Relaxed crystal structures

Mg2ZnSb2 (P3m1), relaxed in r2SCAN+rVV10:
{"group": "P3m1", "cell": {"a": 4.42, "c": 7.212}, "sites": [["Mg", "1a", 0, 0, 0], ["Mg", "1b", "1/3", "2/3", 0.368], ["Zn", "1c", "2/3", "1/3", 0.7535], ["Sb", "1a", 0, 0, 0.6117], ["Sb", "1c", "2/3", "1/3", 0.1502]]}

Sr2ZnSb2 (P-6m2), relaxed in r2SCAN+rVV10:
{"group": "P-6m2", "cell": {"a": 4.62, "c": 8.673}, "sites": [["Sr", "2g", 0, 0, 0.2859], ["Zn", "1c", "1/3", "2/3", 0], ["Sb", "1e", "2/3", "1/3", 0], ["Sb", "1d", "1/3", "2/3", 0.5]]}

Mg2HgSb2 (P3m1), relaxed in r2SCAN+rVV10:
{"group": "P3m1", "cell": {"a": 4.499, "c": 7.412}, "sites": [["Mg", "1a", 0, 0, 0], ["Mg", "1b", "1/3", "2/3", 0.369], ["Hg", "1c", "2/3", "1/3", 0.7702], ["Sb", "1a", 0, 0, 0.6007], ["Sb", "1c", "2/3", "1/3", 0.1663]]}

BaIn2Sb2 (P-6m2), relaxed in r2SCAN+rVV10:
{"group": "P-6m2", "cell": {"a": 4.567, "c": 9.77}, "sites": [["Ba", "1a", 0, 0, 0], ["In", "2i", "2/3", "1/3", 0.3572], ["Sb", "2h", "1/3", "2/3", 0.2363]]}

BaTl2Sb2 (P-6m2), relaxed in r2SCAN+rVV10:
{"group": "P-6m2", "cell": {"a": 4.68, "c": 9.787}, "sites": [["Ba", "1a", 0, 0, 0], ["Tl", "2i", "2/3", "1/3", 0.3527], ["Sb", "2h", "1/3", "2/3", 0.2298]]}

BaPb2Sb2 (R3m), relaxed in r2SCAN+rVV10:
{"group": "R3m", "cell": {"a": 4.57, "c": 30.727}, "sites": [["Ba", "3a", 0, 0, 0], ["Pb", "3a", 0, 0, 0.4561], ["Pb", "3a", 0, 0, 0.2094], ["Sb", "3a", 0, 0, 0.7401], ["Sb", "3a", 0, 0, 0.5918]]}

RaIn2Sb2 (P-6m2), relaxed in r2SCAN+rVV10:
{"group": "P-6m2", "cell": {"a": 4.602, "c": 9.92}, "sites": [["Ra", "1a", 0, 0, 0], ["In", "2i", "2/3", "1/3", 0.3593], ["Sb", "2h", "1/3", "2/3", 0.2425]]}

BaIn2Sb2 (R3m), relaxed in r2SCAN+rVV10:
{"group": "R3m", "cell": {"a": 4.567, "c": 29.569}, "sites": [["Ba", "3a", 0, 0, 0], ["In", "3a", 0, 0, 0.1237], ["In", "3a", 0, 0, 0.2178], ["Sb", "3a", 0, 0, 0.4152], ["Sb", "3a", 0, 0, 0.5913]]}
